Relaxed structures from a DFT study of AlCl2 adsorbed on W(110)

They can include metastable forms and reference structures, such as a clean host or a free molecule. Learned potentials proposed many of the starting structures, and made any amorphous part.

A slab (AlCl2W64), relaxed in rev-vdW-DF2 with the first 32 atoms held:
67
Lattice="10.9878 0 0 -3.6626 10.3594 0 0 0 25" pbc="T T F"
W 0 0 6
W 2.747 0 6
W 5.494 0 6
W 8.241 0 6
W -0.916 2.59 6
W 1.831 2.59 6
W 4.578 2.59 6
W 7.325 2.59 6
W -1.831 5.18 6
W 0.916 5.18 6
W 3.663 5.18 6
W 6.41 5.18 6
W -2.747 7.769 6
W 0 7.769 6
W 2.747 7.769 6
W 5.494 7.769 6
W 0.916 1.295 8.243
W 3.663 1.295 8.243
W 6.41 1.295 8.243
W 9.156 1.295 8.243
W 0 3.885 8.243
W 2.747 3.885 8.243
W 5.494 3.885 8.243
W 8.241 3.885 8.243
W -0.916 6.475 8.243
W 1.831 6.475 8.243
W 4.578 6.475 8.243
W 7.325 6.475 8.243
W -1.831 9.064 8.243
W 0.916 9.064 8.243
W 3.663 9.064 8.243
W 6.41 9.064 8.243
W 2.745 -0.001 10.492
W 5.479 0.011 10.501
W 8.235 0.001 10.485
W -0.916 2.591 10.49
W 1.844 2.581 10.49
W 4.579 2.592 10.492
W 7.327 2.588 10.492
W -1.823 5.174 10.497
W 0.915 5.18 10.49
W 3.669 5.194 10.463
W 6.414 5.177 10.492
W -2.743 7.766 10.492
W 0.002 7.768 10.492
W 2.744 7.775 10.485
W 5.494 7.77 10.488
W 7.314 10.349 10.463
W 0.881 1.25 12.632
W 6.426 1.301 12.648
W 2.778 3.933 12.631
W 4.57 6.468 12.639
W 0.916 9.047 12.648
W 6.414 9.075 12.64
W 9.149 1.304 12.663
W 0.019 3.872 12.7
W 5.512 3.892 12.654
W 8.254 3.892 12.663
W -0.917 6.46 12.663
W 1.821 6.479 12.663
W 7.323 6.476 12.664
W -1.832 9.046 12.654
W 3.662 9.065 12.653
W 3.661 1.297 12.784
Al 1.937 2.518 14.782
Cl 3.809 1.195 15.319
Cl 1.143 3.089 16.658

A slab (AlCl2W64), relaxed in rev-vdW-DF2 with the first 32 atoms held:
67
Lattice="10.9878 0 0 -3.6626 10.3594 0 0 0 25" pbc="T T F"
W 0 0 6
W 2.747 0 6
W 5.494 0 6
W 8.241 0 6
W -0.916 2.59 6
W 1.831 2.59 6
W 4.578 2.59 6
W 7.325 2.59 6
W -1.831 5.18 6
W 0.916 5.18 6
W 3.663 5.18 6
W 6.41 5.18 6
W -2.747 7.769 6
W 0 7.769 6
W 2.747 7.769 6
W 5.494 7.769 6
W 0.916 1.295 8.243
W 3.663 1.295 8.243
W 6.41 1.295 8.243
W 9.156 1.295 8.243
W 0 3.885 8.243
W 2.747 3.885 8.243
W 5.494 3.885 8.243
W 8.241 3.885 8.243
W -0.916 6.475 8.243
W 1.831 6.475 8.243
W 4.578 6.475 8.243
W 7.325 6.475 8.243
W -1.831 9.064 8.243
W 0.916 9.064 8.243
W 3.663 9.064 8.243
W 6.41 9.064 8.243
W 2.75 0.008 10.485
W 5.503 0.015 10.463
W -0.915 2.587 10.484
W 1.833 2.588 10.486
W 4.574 2.593 10.49
W 7.33 2.594 10.491
W 0.91 5.175 10.484
W 3.655 5.185 10.491
W 6.394 5.175 10.476
W 9.147 5.185 10.496
W -2.744 7.77 10.503
W -0.012 7.762 10.499
W 2.755 7.775 10.479
W 5.497 7.765 10.492
W -3.655 10.355 10.496
W 4.584 10.358 10.49
W 6.397 1.29 12.643
W 8.239 3.876 12.641
W 0.933 9.126 12.64
W 0.912 1.282 12.658
W 3.647 1.301 12.665
W 9.155 1.297 12.661
W -0.003 3.876 12.651
W 2.745 3.882 12.659
W 5.497 3.885 12.651
W -0.874 6.42 12.703
W 1.833 6.449 12.69
W 4.581 6.474 12.658
W 7.291 6.48 12.682
W 3.659 9.047 12.667
W -1.823 9.095 12.717
W 6.362 9.103 12.656
Cl -2.292 7.31 14.62
Al 0.735 7.708 14.8
Cl 0.539 7.678 16.898

A slab (AlCl2W64), relaxed in rev-vdW-DF2 with the first 32 atoms held:
67
Lattice="10.9878 0 0 -3.6626 10.3594 0 0 0 25" pbc="T T F"
W 0 0 6
W 2.747 0 6
W 5.494 0 6
W 8.241 0 6
W -0.916 2.59 6
W 1.831 2.59 6
W 4.578 2.59 6
W 7.325 2.59 6
W -1.831 5.18 6
W 0.916 5.18 6
W 3.663 5.18 6
W 6.41 5.18 6
W -2.747 7.769 6
W 0 7.769 6
W 2.747 7.769 6
W 5.494 7.769 6
W 0.916 1.295 8.243
W 3.663 1.295 8.243
W 6.41 1.295 8.243
W 9.156 1.295 8.243
W 0 3.885 8.243
W 2.747 3.885 8.243
W 5.494 3.885 8.243
W 8.241 3.885 8.243
W -0.916 6.475 8.243
W 1.831 6.475 8.243
W 4.578 6.475 8.243
W 7.325 6.475 8.243
W -1.831 9.064 8.243
W 0.916 9.064 8.243
W 3.663 9.064 8.243
W 6.41 9.064 8.243
W 0.004 0.005 10.491
W 5.493 0.002 10.487
W 8.235 0.002 10.493
W 1.828 2.584 10.485
W 4.57 2.597 10.494
W 7.32 2.591 10.49
W 10.067 2.59 10.49
W -1.832 5.18 10.486
W 0.925 5.171 10.495
W 3.646 5.181 10.493
W 6.405 5.181 10.494
W -2.741 7.767 10.485
W 0.009 7.763 10.49
W 2.755 7.767 10.495
W 5.51 7.783 10.458
W -0.913 10.354 10.486
W 0.906 1.275 12.642
W 3.667 1.27 12.643
W -0.028 3.864 12.64
W -0.938 6.469 12.649
W 0.912 9.082 12.645
W 6.407 9.056 12.644
W 6.41 1.307 12.664
W 9.15 1.291 12.664
W 2.724 3.851 12.723
W 5.514 3.893 12.661
W 8.236 3.876 12.661
W 1.805 6.483 12.717
W 4.622 6.501 12.666
W 7.341 6.471 12.663
W -1.833 9.052 12.655
W 3.666 9.08 12.652
Al 3.532 5.711 14.829
Cl 2.928 3.601 15.32
Cl 1.542 6.722 15.322

A slab (AlCl2W64), relaxed in rev-vdW-DF2 with the first 32 atoms held:
67
Lattice="10.9878 0 0 -3.6626 10.3594 0 0 0 25" pbc="T T F"
W 0 0 6
W 2.747 0 6
W 5.494 0 6
W 8.241 0 6
W -0.916 2.59 6
W 1.831 2.59 6
W 4.578 2.59 6
W 7.325 2.59 6
W -1.831 5.18 6
W 0.916 5.18 6
W 3.663 5.18 6
W 6.41 5.18 6
W -2.747 7.769 6
W 0 7.769 6
W 2.747 7.769 6
W 5.494 7.769 6
W 0.916 1.295 8.243
W 3.663 1.295 8.243
W 6.41 1.295 8.243
W 9.156 1.295 8.243
W 0 3.885 8.243
W 2.747 3.885 8.243
W 5.494 3.885 8.243
W 8.241 3.885 8.243
W -0.916 6.475 8.243
W 1.831 6.475 8.243
W 4.578 6.475 8.243
W 7.325 6.475 8.243
W -1.831 9.064 8.243
W 0.916 9.064 8.243
W 3.663 9.064 8.243
W 6.41 9.064 8.243
W 8.239 0.001 10.493
W 10.979 0.009 10.488
W -0.908 2.592 10.487
W 1.835 2.588 10.487
W 4.582 2.583 10.502
W 7.333 2.588 10.481
W -1.824 5.193 10.465
W 0.923 5.177 10.488
W 3.67 5.17 10.49
W 6.408 5.182 10.491
W 0.003 7.759 10.476
W 2.744 7.764 10.49
W 5.494 7.769 10.487
W 8.238 7.775 10.49
W -0.915 10.356 10.498
W 1.823 10.35 10.486
W 8.277 3.936 12.641
W -0.917 6.468 12.633
W -1.846 9.055 12.643
W 6.4 1.243 12.7
W 0.901 1.283 12.657
W 3.587 1.337 12.683
W 9.128 1.297 12.714
W 0.015 3.872 12.657
W 2.77 3.883 12.661
W 5.527 3.89 12.697
W 1.837 6.486 12.655
W 4.584 6.458 12.66
W 7.316 6.481 12.667
W 0.937 9.038 12.672
W 3.725 9.017 12.653
W 6.41 9.075 12.665
Cl 4.84 0.346 14.587
Al 7.464 2.622 14.711
Cl 7.246 2.506 16.807

A slab (AlCl2W64), relaxed in rev-vdW-DF2 with the first 32 atoms held:
67
Lattice="10.9878 0 0 -3.6626 10.3594 0 0 0 25" pbc="T T F"
W 0 0 6
W 2.747 0 6
W 5.494 0 6
W 8.241 0 6
W -0.916 2.59 6
W 1.831 2.59 6
W 4.578 2.59 6
W 7.325 2.59 6
W -1.831 5.18 6
W 0.916 5.18 6
W 3.663 5.18 6
W 6.41 5.18 6
W -2.747 7.769 6
W 0 7.769 6
W 2.747 7.769 6
W 5.494 7.769 6
W 0.916 1.295 8.243
W 3.663 1.295 8.243
W 6.41 1.295 8.243
W 9.156 1.295 8.243
W 0 3.885 8.243
W 2.747 3.885 8.243
W 5.494 3.885 8.243
W 8.241 3.885 8.243
W -0.916 6.475 8.243
W 1.831 6.475 8.243
W 4.578 6.475 8.243
W 7.325 6.475 8.243
W -1.831 9.064 8.243
W 0.916 9.064 8.243
W 3.663 9.064 8.243
W 6.41 9.064 8.243
W 0 0.001 10.479
W 2.743 0.005 10.491
W 5.495 -0.001 10.495
W 1.823 2.594 10.492
W 4.57 2.59 10.488
W 7.316 2.583 10.479
W 10.062 2.592 10.486
W -1.828 5.182 10.506
W 0.92 5.191 10.481
W 3.668 5.179 10.484
W 6.414 5.175 10.494
W -2.746 7.765 10.498
W 0.006 7.774 10.483
W 2.753 7.768 10.489
W 5.504 7.76 10.491
W 4.581 10.352 10.485
W 6.388 1.267 12.636
W 9.164 1.264 12.641
W 1.84 6.478 12.646
W -1.824 9.115 12.633
W 0.911 1.307 12.666
W 3.662 1.296 12.666
W 8.18 3.818 12.679
W 0.026 3.887 12.696
W 2.751 3.888 12.661
W 5.455 3.875 12.651
W -0.877 6.488 12.683
W 4.595 6.475 12.66
W 7.317 6.513 12.693
W 0.925 9.071 12.653
W 3.67 9.057 12.661
W 6.413 9.082 12.654
Al -1.146 4.549 14.9
Cl -2.172 6.786 14.923
Cl 7.832 3.611 15.299

A slab (AlCl2W64), relaxed in rev-vdW-DF2 with the first 32 atoms held:
67
Lattice="10.9878 0 0 -3.6626 10.3594 0 0 0 25" pbc="T T F"
W 0 0 6
W 2.747 0 6
W 5.494 0 6
W 8.241 0 6
W -0.916 2.59 6
W 1.831 2.59 6
W 4.578 2.59 6
W 7.325 2.59 6
W -1.831 5.18 6
W 0.916 5.18 6
W 3.663 5.18 6
W 6.41 5.18 6
W -2.747 7.769 6
W 0 7.769 6
W 2.747 7.769 6
W 5.494 7.769 6
W 0.916 1.295 8.243
W 3.663 1.295 8.243
W 6.41 1.295 8.243
W 9.156 1.295 8.243
W 0 3.885 8.243
W 2.747 3.885 8.243
W 5.494 3.885 8.243
W 8.241 3.885 8.243
W -0.916 6.475 8.243
W 1.831 6.475 8.243
W 4.578 6.475 8.243
W 7.325 6.475 8.243
W -1.831 9.064 8.243
W 0.916 9.064 8.243
W 3.663 9.064 8.243
W 6.41 9.064 8.243
W 0.016 0.005 10.475
W 5.499 0.005 10.484
W 1.835 2.587 10.49
W 4.577 2.592 10.486
W 7.325 2.592 10.484
W 10.067 2.586 10.49
W 0.906 5.165 10.463
W 3.659 5.172 10.485
W 6.402 5.184 10.495
W 9.151 5.181 10.489
W -0.008 7.764 10.479
W 2.759 7.777 10.499
W 5.491 7.769 10.503
W 8.237 7.774 10.492
W -0.907 10.354 10.491
W 4.588 10.354 10.496
W 9.158 1.304 12.641
W 0.012 3.89 12.642
W 1.814 6.414 12.639
W 0.913 1.294 12.651
W 3.665 1.298 12.659
W 6.412 1.303 12.651
W 2.763 3.879 12.665
W 5.498 3.898 12.658
W 8.242 3.882 12.661
W 4.57 6.443 12.717
W 7.373 6.436 12.656
W -0.911 6.492 12.666
W -1.834 9.065 12.658
W 0.913 9.089 12.69
W 3.621 9.119 12.703
W 6.444 9.059 12.682
Cl 5.04 8.229 14.62
Al 2.008 7.833 14.801
Cl 2.205 7.862 16.898
